Relaxed point defects in ZnSiO3 (Pbca)

Each is one defect in a periodic cell, named by the atoms that it adds and removes. Nearby atoms may have rearranged, and its site needn't be the most stable one. Unless it was free, the lattice is the bulk crystal's, which may come from another functional.

One O vacancy (O95Si32Zn32, charge +2), loosely relaxed in r2SCAN:
159
Lattice="-10.5894 0 0 -5.2947 0 9.1985 0 18.2027 0" pbc="T T T"
O -3.266 5.649 0.035
O -8.591 5.658 0.048
Zn -2.183 2.244 0.146
Zn -7.462 2.252 0.101
Zn -5.786 11.351 0.098
O -4.614 14.753 0.091
O -9.903 15.083 0.098
O -1.508 16.936 0.131
O -6.741 17.039 0.064
O -6.377 7.85 0.156
O -1.11 7.9 0.151
Zn -10.129 2.341 1.261
Zn -4.842 2.315 1.32
Zn -8.393 11.271 1.309
Zn -3.134 11.413 1.38
O -6.498 1.145 1.511
O -1.081 1.075 1.465
O -8.437 3.364 1.533
O -3.133 3.364 1.55
Si -8.421 5.004 1.512
Si -3.118 5.002 1.508
Si -6.758 8.572 1.542
O -6.724 10.21 1.496
O -1.484 10.23 1.509
O -4.856 12.456 1.548
Si -4.868 14.089 1.543
Si -6.454 17.721 1.495
Si -1.23 17.691 1.513
Si -1.506 8.585 1.558
Si -10.209 15.183 1.65
O -3.012 8.141 1.998
O -8.301 8.185 1.954
O -10.297 16.94 2.031
O -4.973 17.249 1.99
O -11.61 14.604 2.105
O -6.297 14.602 2.136
O -7.06 5.536 2.212
O -1.759 5.536 2.215
O -9.7 5.529 2.381
O -4.411 5.528 2.354
O -8.98 14.65 2.514
O -3.636 14.574 2.5
O -7.638 17.187 2.523
O -2.343 17.242 2.599
O -5.659 8.13 2.676
O -10.951 8.168 2.658
O -9.181 1.058 3.047
O -11.095 3.379 3.049
O -5.793 3.38 3.043
Si -9.434 8.634 3.049
O -9.455 10.304 3.004
O -7.583 12.46 2.984
O -3.82 1.148 3.115
Si -11.069 5.017 3.083
Si -5.773 5.015 3.072
Si -4.143 8.586 3.104
O -4.138 10.223 3.14
O -2.145 12.452 3.101
Si -7.542 14.097 3.063
Si -2.212 14.086 3.108
Si -9.071 17.663 3.111
Si -3.842 17.726 3.074
Zn -7.494 2.296 3.228
Zn -5.802 11.387 3.245
Zn -2.219 2.366 3.336
Zn -11.168 11.263 3.437
Zn -10.116 2.253 4.436
Zn -4.858 2.268 4.457
O -11.226 5.689 4.545
O -5.943 5.68 4.535
O -3.754 7.876 4.499
O -9.04 7.972 4.465
Zn -3.207 11.323 4.532
Zn -8.456 11.358 4.48
O -7.289 14.725 4.532
O -12.549 14.776 4.543
O -9.436 16.929 4.485
O -4.205 16.983 4.457
O -8.576 3.39 4.617
O -4.734 12.525 4.631
O -11.694 1.214 4.696
O -6.443 1.186 4.67
O -3.328 3.445 4.667
Zn -7.467 6.878 4.712
O -10.024 12.469 4.687
Zn -5.771 15.912 4.692
Zn -12.746 6.857 4.774
O -12.18 10.314 4.847
O -6.847 10.38 4.785
Zn -11.043 15.933 4.866
Zn -13.705 15.943 5.838
Zn -10.124 6.794 5.902
Zn -4.844 6.758 5.888
Zn -8.364 15.86 5.953
Si -12.064 0.52 6.107
Si -6.785 0.496 6.089
Si -13.715 4.1 6.132
Si -8.412 4.089 6.069
O -8.444 5.726 6.077
O -11.74 7.964 6.148
O -6.439 7.983 6.066
Si -6.407 9.602 6.131
Si -4.771 13.191 6.1
O -4.77 14.825 6.129
O -12.084 17.086 6.079
O -6.749 17.054 6.071
O -13.733 5.735 6.163
Si -11.716 9.588 6.219
Si -10.06 13.144 6.157
O -10.051 14.779 6.176
O -13.562 1.014 6.538
O -8.283 0.935 6.566
O -10.177 10.045 6.59
O -4.891 10.06 6.585
O -12.333 3.575 6.799
O -7.036 3.587 6.768
O -13.988 12.663 6.821
O -8.686 12.643 6.883
O -9.685 3.572 6.951
O -4.39 3.576 7.021
O -11.333 12.622 7.024
O -6.044 12.662 6.96
O -10.915 0.942 7.198
O -5.638 0.982 7.158
O -7.469 10.054 7.345
O -12.82 10.062 7.351
Si -14.715 0.552 7.603
O -14.694 17.119 7.587
Si -9.416 0.483 7.663
Si -11.047 4.084 7.668
Si -5.779 4.095 7.674
O -11.07 5.717 7.664
O -5.792 5.732 7.659
O -9.057 7.977 7.732
Si -14.357 9.625 7.721
Si -9.046 9.601 7.708
Si -12.721 13.162 7.709
Si -7.396 13.189 7.713
O -12.671 14.792 7.654
O -7.402 14.818 7.672
Zn -5.749 15.981 7.746
O -9.383 17.045 7.695
O -14.378 8.01 7.812
Zn -12.77 6.782 7.915
Zn -7.472 6.779 7.892
Zn -10.979 15.856 7.911
Zn -13.598 16.065 8.844
O -14.351 1.213 9.032
Zn -6.096 10.981 8.976
O -9.046 1.183 9.075
O -11.214 3.398 9.125
O -5.969 3.418 9.132
Zn -15.411 6.841 9.072
Zn -10.087 6.824 9.053
O -14.837 10.44 9.063
O -9.441 10.355 9.076
Zn -8.405 15.924 9.057
O -12.705 12.486 9.178
O -7.305 12.493 9.171

One O vacancy (O95Si32Zn32, charge +1, atomic moments summing to 0.6 μB), loosely relaxed in r2SCAN:
159
Lattice="-10.5894 0 0 -5.2947 0 9.1985 0 18.2027 0" pbc="T T T"
O -8.587 5.668 0.048
O -3.293 5.661 0.037
O -1.952 12.522 0.015
Zn -7.469 2.251 0.099
O -6.422 7.874 0.142
O -1.123 7.878 0.136
Zn -5.824 11.327 0.107
O -4.612 14.762 0.09
O -9.882 15.078 0.108
O -1.497 16.939 0.122
O -6.729 17.043 0.058
Zn -2.187 2.238 0.156
Zn -0.324 11.522 0.473
Zn -10.133 2.338 1.265
Zn -4.852 2.32 1.312
Zn -8.465 11.425 1.319
Zn -3.131 11.357 1.27
O -6.495 1.146 1.505
O -1.078 1.069 1.463
O -8.441 3.366 1.528
O -3.15 3.367 1.541
Si -8.428 5.009 1.51
Si -3.138 5.007 1.501
Si -6.802 8.602 1.533
Si -1.5 8.601 1.528
O -6.797 10.239 1.503
O -1.492 10.236 1.537
O -4.832 12.449 1.524
Si -4.861 14.078 1.535
Si -6.449 17.722 1.492
Si -1.221 17.682 1.508
Si -10.192 15.164 1.658
O -8.311 8.148 1.984
O -3.017 8.142 1.954
O -10.29 16.944 2.033
O -4.977 17.252 2.007
O -11.614 14.636 2.102
O -6.288 14.599 2.132
O -7.076 5.526 2.234
O -1.78 5.523 2.222
O -9.72 5.513 2.367
O -4.427 5.524 2.355
O -3.636 14.582 2.496
O -8.966 14.675 2.545
O -7.637 17.193 2.512
O -10.96 8.132 2.63
O -5.663 8.145 2.627
O -2.341 17.243 2.591
O -9.181 1.059 3.043
O -11.104 3.366 3.04
O -7.547 12.477 3.023
O -3.817 1.15 3.113
O -5.801 3.378 3.052
Si -11.084 5.007 3.08
Si -5.782 5.015 3.086
Si -9.452 8.585 3.078
Si -4.147 8.593 3.058
O -9.456 10.225 3.148
O -4.135 10.227 3.092
O -2.122 12.475 3.103
Si -7.524 14.104 3.078
Si -2.21 14.096 3.103
Si -9.068 17.662 3.108
Si -3.833 17.728 3.075
Zn -7.502 2.299 3.227
Zn -5.801 11.37 3.231
Zn -2.224 2.361 3.337
Zn -11.113 11.309 3.416
Zn -10.122 2.246 4.433
Zn -4.866 2.259 4.456
O -11.241 5.662 4.545
O -5.929 5.675 4.55
O -9.071 7.865 4.47
O -3.766 7.868 4.45
Zn -8.421 11.319 4.484
Zn -3.189 11.333 4.465
O -12.542 14.799 4.533
O -7.265 14.754 4.536
O -9.424 16.942 4.491
O -4.181 16.998 4.468
O -8.586 3.377 4.629
O -4.71 12.535 4.611
O -11.695 1.208 4.699
O -6.449 1.179 4.666
O -3.334 3.426 4.671
Zn -12.763 6.848 4.734
Zn -7.46 6.856 4.74
O -6.803 10.34 4.728
O -9.955 12.479 4.705
Zn -5.742 15.92 4.693
O -12.187 10.307 4.791
Zn -11.02 15.926 4.86
Zn -13.687 15.922 5.847
Zn -10.131 6.792 5.915
Zn -4.828 6.817 5.913
Zn -8.337 15.84 5.96
Si -12.05 0.51 6.112
Si -6.775 0.49 6.09
Si -13.718 4.098 6.129
Si -8.412 4.075 6.083
O -13.738 5.727 6.141
O -8.444 5.704 6.1
O -11.781 7.948 6.115
O -6.457 7.976 6.081
Si -6.44 9.61 6.129
Si -4.779 13.183 6.085
O -4.763 14.824 6.122
O -12.065 17.08 6.082
O -6.737 17.053 6.076
Si -11.776 9.578 6.174
Si -10.042 13.143 6.172
O -10.032 14.784 6.18
O -8.266 0.936 6.582
O -13.543 1.008 6.555
O -10.255 10.033 6.571
O -4.928 10.056 6.578
O -12.329 3.576 6.788
O -7.027 3.567 6.764
O -14.012 12.674 6.842
O -6.075 12.664 6.896
O -9.681 3.563 6.975
O -4.382 3.578 7.035
O -11.362 12.636 6.964
O -8.722 12.649 6.984
O -5.62 0.986 7.144
O -10.896 0.94 7.193
O -7.61 10.048 7.19
O -12.884 10.039 7.293
Si -14.707 0.546 7.607
O -12.674 14.811 7.627
O -14.691 17.117 7.596
Si -9.403 0.474 7.669
Si -11.052 4.088 7.669
Si -5.781 4.09 7.678
O -11.077 5.718 7.665
O -5.806 5.72 7.672
O -14.42 7.959 7.71
O -9.114 7.956 7.704
Si -14.413 9.594 7.705
Si -9.104 9.589 7.657
Si -12.722 13.175 7.686
Si -7.373 13.155 7.735
O -7.375 14.798 7.678
Zn -5.732 15.957 7.749
O -9.365 17.04 7.703
Zn -12.773 6.803 7.884
Zn -7.479 6.807 7.889
Zn -10.963 15.848 7.901
Zn -13.588 16.065 8.849
O -14.352 1.211 9.036
O -9.495 10.322 9.045
O -9.048 1.18 9.083
O -11.229 3.403 9.126
O -5.973 3.405 9.133
Zn -15.411 6.852 9.062
Zn -10.116 6.853 9.065
O -14.791 10.278 9.115
Zn -8.376 15.893 9.051
O -12.665 12.524 9.158

One Zn vacancy (O96Si32Zn31, charge -2), relaxed in r2SCAN:
159
Lattice="-10.5894 0 0 -5.2947 0 9.1985 0 18.2027 0" pbc="T T T"
O -8.565 5.707 0.046
O -9.951 14.741 0.031
O -4.626 14.781 0.046
O -3.292 5.732 0.106
O -6.43 7.89 0.126
O -1.112 7.896 0.141
Zn -5.776 11.355 0.141
Zn -0.477 11.353 0.119
O -1.49 16.942 0.122
Zn -7.493 2.246 0.211
Zn -2.145 2.268 0.202
O -6.812 16.904 0.169
Zn -4.828 2.286 1.285
Zn -8.412 11.387 1.319
Zn -3.104 11.419 1.311
O -6.394 1.083 1.39
O -1.169 1.086 1.465
O -8.457 3.411 1.52
O -3.201 3.4 1.497
Si -8.468 5.024 1.513
Si -6.796 8.6 1.525
Si -1.496 8.615 1.531
O -6.777 10.237 1.49
O -1.48 10.251 1.482
O -10.094 12.462 1.532
O -4.793 12.481 1.526
Si -10.109 14.099 1.5
Si -4.802 14.118 1.505
Si -6.433 17.682 1.535
Si -1.137 17.675 1.524
Zn -10.118 2.254 1.574
Si -3.18 5.013 1.551
O -8.309 8.17 1.974
O -3.007 8.18 1.971
O -10.228 17.208 1.994
O -4.936 17.205 2.01
O -11.473 14.606 2.205
O -6.177 14.613 2.204
O -9.812 5.565 2.274
O -7.133 5.578 2.266
O -1.868 5.562 2.342
O -4.5 5.527 2.365
O -8.82 14.609 2.359
O -3.534 14.609 2.398
O -10.956 8.18 2.637
O -5.651 8.165 2.615
O -7.567 17.23 2.638
O -2.307 17.174 2.563
O -9.073 1.136 3.004
O -11.13 3.375 2.994
O -5.879 3.369 3.046
O -3.774 1.125 3.065
Si -11.102 4.969 3.086
Si -5.851 4.993 3.097
Si -9.439 8.602 3.081
Si -4.144 8.606 3.072
O -9.418 10.239 3.123
O -4.131 10.242 3.12
O -7.443 12.479 3.069
O -2.144 12.484 3.085
Si -7.456 14.116 3.081
Si -2.156 14.123 3.097
Si -9.082 17.741 3.067
Si -3.771 17.704 3.064
Zn -11.051 11.405 3.288
Zn -5.76 11.404 3.283
Zn -12.586 2.194 3.495
Zn -7.706 2.402 3.529
Zn -4.822 2.248 4.336
O -8.435 3.844 4.544
O -11.204 5.676 4.547
O -9.068 7.875 4.468
O -3.761 7.881 4.46
Zn -8.419 11.363 4.471
Zn -3.125 11.353 4.469
O -12.569 14.804 4.547
O -7.286 14.782 4.539
O -9.437 16.98 4.46
O -4.141 16.983 4.471
O -11.848 0.826 4.6
O -3.293 3.397 4.64
O -5.94 5.685 4.558
O -9.951 12.53 4.648
O -4.659 12.527 4.64
O -6.403 1.231 4.724
Zn -12.766 6.807 4.689
O -12.115 10.333 4.736
O -6.823 10.344 4.734
Zn -11.075 16.042 4.745
Zn -5.762 15.98 4.701
Zn -7.505 6.794 4.768
Zn -10.157 6.756 5.915
Zn -4.852 6.775 5.912
Zn -13.698 15.929 5.942
Zn -8.406 15.96 5.911
Si -12.063 0.436 6.105
Si -6.741 0.511 6.125
Si -13.734 4.073 6.096
Si -8.418 4.169 6.086
O -13.747 5.716 6.103
O -11.767 7.962 6.066
O -6.46 7.979 6.059
Si -11.747 9.587 6.123
Si -6.453 9.599 6.119
Si -10.097 13.216 6.106
Si -4.802 13.202 6.1
O -10.078 14.838 6.119
O -4.784 14.829 6.114
O -6.73 17.07 6.082
O -12.039 16.985 6.247
O -8.438 5.818 6.279
O -13.535 0.932 6.644
O -8.233 0.956 6.572
O -10.245 10.052 6.583
O -4.947 10.062 6.575
O -12.36 3.58 6.785
O -7.08 3.606 6.839
O -11.446 12.68 6.838
O -6.154 12.682 6.831
O -9.691 3.612 6.938
O -14.095 12.663 6.936
O -8.801 12.682 6.949
O -4.424 3.588 6.975
O -10.901 0.959 7.143
O -5.6 0.947 7.211
O -12.891 10.046 7.212
O -7.593 10.063 7.211
Si -9.405 0.536 7.625
Si -11.067 4.067 7.646
Si -14.695 0.502 7.709
Si -5.788 4.086 7.705
O -11.104 5.718 7.659
O -5.786 5.733 7.675
O -14.417 7.965 7.708
Si -14.398 9.59 7.663
Si -9.099 9.612 7.679
Si -12.749 13.185 7.684
Si -7.449 13.211 7.676
O -12.744 14.802 7.693
O -7.436 14.836 7.651
O -14.7 17.059 7.726
O -9.389 17.09 7.689
O -9.113 8 7.774
Zn -12.798 6.765 7.866
Zn -7.502 6.773 7.925
Zn -5.757 15.934 7.859
Zn -11.063 15.956 7.871
O -9.035 1.235 9.03
Zn -8.419 15.993 9.05
O -14.37 1.198 9.117
O -11.244 3.41 9.108
Zn -15.419 6.829 9.079
Zn -10.142 6.833 9.058
O -14.768 10.325 9.055
O -9.462 10.373 9.057
O -12.614 12.493 9.137
O -7.297 12.534 9.136
Zn -13.725 15.943 9.082
O -5.924 3.44 9.167

One Zn vacancy (O96Si32Zn31, charge -1, atomic moments summing to 0.9 μB), loosely relaxed in r2SCAN:
159
Lattice="-10.5894 0 0 -5.2947 0 9.1985 0 18.2027 0" pbc="T T T"
O -8.573 5.696 0.039
O -9.951 14.749 0.035
O -4.629 14.786 0.045
O -3.294 5.719 0.096
O -6.432 7.884 0.13
O -1.115 7.891 0.144
Zn -5.779 11.354 0.144
Zn -0.478 11.353 0.126
O -1.497 16.96 0.114
Zn -7.489 2.253 0.201
Zn -2.144 2.255 0.177
O -6.812 16.92 0.16
Zn -4.826 2.284 1.286
Zn -8.412 11.39 1.316
Zn -3.106 11.418 1.308
O -6.393 1.097 1.397
O -1.16 1.1 1.472
Zn -10.109 2.253 1.54
O -8.464 3.405 1.526
O -3.199 3.386 1.493
Si -8.471 5.026 1.507
Si -3.185 5.008 1.542
Si -6.801 8.599 1.527
Si -1.501 8.613 1.533
O -6.781 10.233 1.492
O -1.484 10.247 1.485
O -10.094 12.466 1.536
O -4.794 12.483 1.527
Si -10.11 14.101 1.503
Si -4.804 14.118 1.504
Si -6.431 17.688 1.53
Si -1.137 17.678 1.518
O -8.314 8.16 1.973
O -3.012 8.167 1.969
O -10.228 17.219 1.988
O -4.933 17.226 2.011
O -11.476 14.615 2.205
O -6.179 14.623 2.199
O -1.867 5.535 2.336
O -9.808 5.556 2.282
O -7.139 5.561 2.269
O -4.501 5.509 2.364
O -8.823 14.619 2.364
O -3.536 14.619 2.397
O -10.962 8.17 2.639
O -5.658 8.154 2.618
O -2.297 17.193 2.572
O -7.568 17.253 2.635
O -9.085 1.142 3.008
O -11.11 3.373 3.007
O -3.753 1.133 3.08
O -5.887 3.361 3.061
Si -11.101 4.98 3.092
Si -5.853 4.992 3.099
Si -9.445 8.601 3.078
Si -4.15 8.602 3.069
O -9.423 10.235 3.121
O -4.135 10.236 3.116
O -7.443 12.481 3.066
O -2.146 12.484 3.078
Si -7.456 14.116 3.077
Si -2.16 14.119 3.092
Si -9.086 17.733 3.064
Si -3.767 17.699 3.068
Zn -11.052 11.405 3.289
Zn -5.762 11.403 3.283
Zn -2.013 2.223 3.461
Zn -7.69 2.376 3.52
Zn -4.821 2.249 4.357
O -9.073 7.869 4.467
O -3.768 7.871 4.455
Zn -8.421 11.361 4.466
Zn -3.128 11.351 4.462
O -12.573 14.8 4.545
O -7.283 14.788 4.533
O -9.45 16.993 4.462
O -4.137 16.993 4.478
O -11.861 0.885 4.611
O -3.283 3.388 4.645
O -8.443 3.785 4.577
O -11.205 5.67 4.555
O -5.957 5.669 4.565
O -9.951 12.532 4.646
O -4.659 12.528 4.637
O -6.411 1.239 4.722
Zn -12.763 6.822 4.695
O -12.119 10.33 4.734
O -6.826 10.339 4.732
Zn -11.063 16.003 4.743
Zn -5.749 15.967 4.704
Zn -7.492 6.829 4.766
Zn -10.151 6.785 5.92
Zn -4.844 6.791 5.908
Zn -13.691 15.902 5.939
Zn -8.394 15.938 5.902
Si -12.068 0.433 6.123
Si -6.743 0.503 6.123
Si -13.732 4.079 6.099
Si -8.421 4.176 6.129
O -13.748 5.715 6.1
O -11.772 7.964 6.072
O -6.458 7.981 6.069
Si -11.748 9.593 6.124
Si -6.451 9.606 6.122
Si -10.095 13.207 6.107
Si -4.801 13.195 6.1
O -10.073 14.834 6.122
O -4.785 14.826 6.117
O -6.732 17.069 6.073
O -12.037 16.992 6.223
O -8.436 5.814 6.266
O -13.536 0.939 6.642
O -8.231 0.961 6.577
O -10.242 10.051 6.576
O -4.942 10.063 6.57
O -12.366 3.575 6.801
O -11.444 12.678 6.84
O -6.152 12.679 6.833
O -9.706 3.604 6.939
O -7.083 3.598 6.857
O -14.093 12.663 6.936
O -8.799 12.678 6.95
O -4.427 3.582 6.968
O -10.893 0.966 7.129
O -5.599 0.952 7.202
O -12.886 10.049 7.218
O -7.589 10.062 7.216
Si -9.402 0.526 7.625
O -7.434 14.833 7.647
Si -14.701 0.498 7.706
Si -11.078 4.081 7.655
Si -5.777 4.095 7.709
O -11.103 5.723 7.662
O -5.787 5.733 7.679
O -14.417 7.967 7.701
Si -14.396 9.596 7.662
Si -9.099 9.616 7.676
Si -12.747 13.182 7.684
Si -7.447 13.205 7.677
O -12.742 14.805 7.685
O -14.701 17.061 7.727
O -9.393 17.088 7.687
O -9.115 7.998 7.758
Zn -12.792 6.786 7.872
Zn -7.492 6.798 7.926
Zn -11.056 15.934 7.869
Zn -5.75 15.915 7.863
O -9.04 1.236 9.031
Zn -8.413 15.98 9.041
O -14.367 1.209 9.108
O -11.239 3.415 9.118
Zn -15.413 6.849 9.074
Zn -10.133 6.85 9.061
O -14.771 10.322 9.057
O -9.467 10.365 9.058
O -12.612 12.501 9.141
O -7.297 12.536 9.141
Zn -13.72 15.937 9.079
O -5.918 3.428 9.169

One interstitial O atom (O97Si32Zn32, charge -2), loosely relaxed in r2SCAN:
161
Lattice="-10.5894 0 0 -5.2947 0 9.1985 0 18.2027 0" pbc="T T T"
O -9.874 14.792 0.023
O -6.567 16.942 0.034
O -8.588 5.687 0.062
O -3.291 5.674 0.055
O -6.427 7.871 0.134
O -1.134 7.878 0.132
Zn -5.783 11.401 0.094
Zn -0.481 11.383 0.118
O -4.551 14.738 0.065
Zn -7.411 2.238 0.167
Zn -2.108 2.202 0.156
O -1.411 16.951 0.202
Zn -4.807 2.16 1.334
Zn -3.115 11.439 1.309
Zn -8.398 11.452 1.283
Zn -10.044 2.173 1.367
O -6.786 10.248 1.441
O -8.43 17.441 1.4
O -6.51 1.118 1.521
O -1.129 1.089 1.528
O -8.439 3.38 1.536
O -3.143 3.351 1.522
Si -8.441 4.996 1.521
Si -3.144 4.975 1.509
Si -6.799 8.623 1.515
Si -1.505 8.619 1.519
O -1.494 10.247 1.465
O -10.093 12.488 1.506
O -4.823 12.474 1.536
Si -10.119 14.136 1.466
Si -4.837 14.121 1.523
Si -6.636 17.624 1.549
Si -1.178 17.649 1.648
O -4.979 17.282 1.893
O -8.306 8.175 1.979
O -3.012 8.167 1.975
O -11.571 14.572 2.046
O -6.262 14.598 2.141
O -7.087 5.539 2.244
O -1.793 5.51 2.243
O -4.439 5.518 2.349
O -9.735 5.538 2.362
O -8.908 14.61 2.466
O -3.616 14.597 2.486
O -2.463 17.233 2.544
O -10.956 8.162 2.613
O -5.657 8.175 2.61
O -10.546 17.135 2.566
O -7.477 12.455 3.027
Si -8.901 17.579 3.017
Si -3.923 17.729 3.018
O -9.048 1.066 3.106
O -3.849 1.176 3.08
O -11.065 3.36 3.069
O -5.794 3.374 3.085
Si -11.081 4.981 3.085
Si -5.793 4.993 3.082
Si -9.45 8.615 3.073
Si -4.15 8.622 3.071
O -9.45 10.241 3.138
O -4.132 10.249 3.132
O -2.159 12.488 3.079
Si -7.496 14.098 3.098
Si -2.174 14.134 3.064
O -7.123 17.291 3.19
Zn -7.401 2.154 3.254
Zn -2.157 2.265 3.278
Zn -11.053 11.448 3.285
Zn -5.758 11.442 3.276
Zn -10.021 2.167 4.425
Zn -4.779 2.284 4.489
O -11.242 5.673 4.542
O -5.934 5.689 4.539
O -9.077 7.869 4.457
O -3.781 7.874 4.455
Zn -8.431 11.379 4.464
Zn -3.139 11.402 4.492
O -12.49 14.843 4.479
Zn -5.989 16.237 4.515
O -9.233 16.951 4.53
O -4.236 17.055 4.452
O -8.551 3.429 4.632
O -3.246 3.47 4.638
O -9.966 12.543 4.646
O -4.697 12.54 4.635
O -7.26 14.685 4.574
Zn -10.985 16.138 4.557
O -11.69 1.285 4.733
Zn -12.774 6.843 4.714
Zn -7.481 6.836 4.716
O -12.139 10.342 4.734
O -6.84 10.334 4.726
O -6.369 1.302 4.82
Zn -13.713 15.95 5.802
Zn -10.147 6.782 5.909
Zn -4.85 6.792 5.913
Zn -8.361 15.905 5.966
O -12.072 17.105 5.967
Si -12.082 0.517 6.098
Si -13.728 4.108 6.113
Si -8.444 4.084 6.095
O -13.738 5.746 6.143
O -8.454 5.728 6.125
O -11.768 7.97 6.061
O -6.48 7.968 6.066
Si -11.761 9.602 6.115
Si -6.467 9.601 6.114
Si -10.105 13.244 6.1
Si -4.818 13.272 6.077
O -10.102 14.862 6.138
O -4.799 14.887 6.084
Si -6.781 0.533 6.174
O -6.719 17.108 6.192
O -13.595 1.001 6.515
O -8.305 0.991 6.564
O -10.251 10.042 6.572
O -4.957 10.041 6.569
O -11.439 12.687 6.846
O -12.405 3.597 6.893
O -9.756 3.588 6.924
O -7.114 3.595 6.88
O -4.472 3.603 6.903
O -14.083 12.699 6.871
O -8.787 12.699 6.914
O -6.131 12.705 6.86
O -10.938 0.936 7.208
O -12.899 10.039 7.215
O -7.605 10.045 7.211
O -5.669 1.017 7.283
Si -14.722 0.563 7.639
Si -12.76 13.248 7.647
O -12.74 14.861 7.627
Si -9.426 0.488 7.661
Si -11.079 4.092 7.705
Si -5.799 4.088 7.705
O -11.091 5.733 7.671
O -5.804 5.731 7.672
O -14.421 7.967 7.721
O -9.121 7.971 7.732
Si -14.409 9.599 7.667
Si -9.113 9.602 7.671
Si -7.449 13.227 7.674
O -7.421 14.85 7.679
O -14.681 17.145 7.667
O -9.332 17.069 7.699
Zn -5.696 15.943 7.821
Zn -12.79 6.788 7.889
Zn -7.5 6.784 7.882
Zn -10.987 15.865 7.86
O -9.03 1.23 9.044
O -14.348 1.388 8.963
Zn -15.423 6.842 9.077
Zn -10.123 6.839 9.081
O -14.781 10.332 9.054
O -9.489 10.343 9.053
O -12.629 12.535 9.099
O -7.331 12.51 9.12
Zn -8.37 16.011 9.111
Zn -13.668 16.128 9.082
O -11.182 3.435 9.171
O -5.913 3.434 9.17

One interstitial O atom (O97Si32Zn32, charge -1, atomic moments summing to 0.9 μB), loosely relaxed in r2SCAN:
161
Lattice="-10.5894 0 0 -5.2947 0 9.1985 0 18.2027 0" pbc="T T T"
O -3.288 5.678 0.049
O -9.89 14.818 0.034
O -8.591 5.682 0.059
O -6.423 7.871 0.137
O -1.128 7.884 0.133
Zn -5.791 11.371 0.124
Zn -0.489 11.376 0.125
O -4.576 14.759 0.07
O -6.6 16.868 0.129
Zn -2.133 2.213 0.154
Zn -7.417 2.27 0.156
O -1.425 16.96 0.187
Zn -10.08 2.253 1.299
Zn -8.408 11.414 1.304
Zn -3.121 11.415 1.312
O -8.426 17.51 1.293
Zn -4.815 2.226 1.352
O -6.498 1.13 1.511
O -1.111 1.099 1.502
O -8.437 3.383 1.545
O -3.134 3.365 1.526
Si -8.433 5.007 1.522
Si -3.132 4.993 1.506
Si -6.797 8.607 1.526
Si -1.502 8.614 1.524
O -6.784 10.235 1.469
O -1.49 10.246 1.48
O -10.086 12.494 1.502
O -4.814 12.472 1.536
Si -10.117 14.133 1.476
Si -4.83 14.112 1.527
Si -6.591 17.67 1.606
Si -1.165 17.666 1.623
O -4.965 17.307 1.901
O -8.307 8.161 1.98
O -3.011 8.161 1.972
O -11.555 14.586 2.07
O -7.072 5.536 2.235
O -1.776 5.517 2.231
O -6.241 14.601 2.166
O -9.719 5.537 2.379
O -4.424 5.523 2.357
O -8.879 14.634 2.436
O -3.598 14.613 2.466
O -10.49 17.13 2.485
O -10.956 8.158 2.62
O -5.656 8.159 2.62
O -2.43 17.254 2.555
O -7.479 12.452 3.036
Si -8.898 17.562 3.008
Si -3.89 17.754 3.023
O -9.016 1.035 3.071
O -3.841 1.192 3.088
O -11.063 3.364 3.053
O -5.784 3.382 3.085
Si -11.075 4.992 3.088
Si -5.781 5.007 3.086
Si -9.448 8.611 3.074
Si -4.148 8.612 3.071
O -9.445 10.241 3.122
O -4.136 10.242 3.122
O -2.156 12.492 3.085
Si -7.489 14.086 3.096
Si -2.17 14.131 3.067
O -7.158 17.217 3.153
Zn -7.416 2.21 3.262
Zn -2.167 2.306 3.284
Zn -11.067 11.421 3.282
Zn -5.767 11.416 3.285
Zn -10.029 2.152 4.374
O -4.244 17.061 4.437
Zn -4.791 2.286 4.502
O -5.932 5.693 4.544
O -9.074 7.88 4.465
O -3.773 7.877 4.46
Zn -8.444 11.37 4.469
Zn -3.147 11.384 4.478
O -12.502 14.854 4.484
Zn -5.961 16.179 4.533
O -9.246 16.933 4.513
O -8.562 3.395 4.628
O -3.245 3.461 4.646
O -11.244 5.666 4.55
O -9.976 12.548 4.644
O -4.689 12.544 4.637
O -7.271 14.679 4.576
Zn -10.989 16.117 4.567
O -11.681 1.255 4.709
Zn -12.768 6.849 4.726
Zn -7.478 6.846 4.727
O -12.14 10.343 4.737
O -6.845 10.337 4.734
O -6.382 1.273 4.797
Zn -13.727 15.965 5.781
Zn -10.142 6.789 5.909
Zn -4.842 6.805 5.911
Zn -8.352 15.867 5.939
O -12.07 17.092 5.99
Si -12.079 0.513 6.085
Si -13.728 4.109 6.119
Si -8.453 4.074 6.086
O -13.737 5.744 6.147
O -8.46 5.713 6.104
O -11.764 7.975 6.073
O -6.477 7.973 6.08
Si -11.759 9.607 6.122
Si -6.465 9.607 6.123
Si -10.114 13.233 6.101
Si -4.819 13.27 6.079
O -10.112 14.862 6.143
O -4.799 14.893 6.08
Si -6.789 0.519 6.163
O -6.732 17.09 6.174
O -13.596 0.986 6.492
O -8.31 0.959 6.58
O -10.249 10.059 6.574
O -4.954 10.053 6.571
O -12.413 3.587 6.909
O -9.76 3.575 6.922
O -7.115 3.58 6.859
O -4.478 3.593 6.896
O -14.095 12.732 6.907
O -11.454 12.712 6.855
O -8.799 12.705 6.923
O -6.14 12.719 6.856
O -10.956 0.933 7.216
O -12.896 10.053 7.222
O -7.602 10.057 7.221
O -5.663 0.992 7.26
Si -14.716 0.56 7.624
Si -9.443 0.498 7.677
Si -11.078 4.095 7.702
Si -5.807 4.092 7.683
O -11.09 5.732 7.668
O -5.809 5.73 7.666
O -14.416 7.972 7.717
O -9.118 7.972 7.716
Si -14.407 9.604 7.669
Si -9.111 9.605 7.669
Si -12.765 13.238 7.686
Si -7.456 13.224 7.68
O -12.733 14.867 7.709
O -7.437 14.853 7.673
O -14.663 17.136 7.677
O -9.399 17.072 7.747
Zn -10.97 15.825 7.823
Zn -5.713 15.954 7.801
Zn -12.784 6.796 7.89
Zn -7.493 6.797 7.883
O -14.341 1.393 8.946
O -9.053 1.238 9.059
O -5.928 3.431 9.148
Zn -15.42 6.847 9.066
Zn -10.118 6.848 9.071
O -14.784 10.332 9.059
O -9.49 10.333 9.059
O -12.628 12.523 9.129
O -7.332 12.52 9.13
Zn -8.367 15.996 9.113
Zn -13.686 16.076 9.084
O -11.179 3.443 9.174
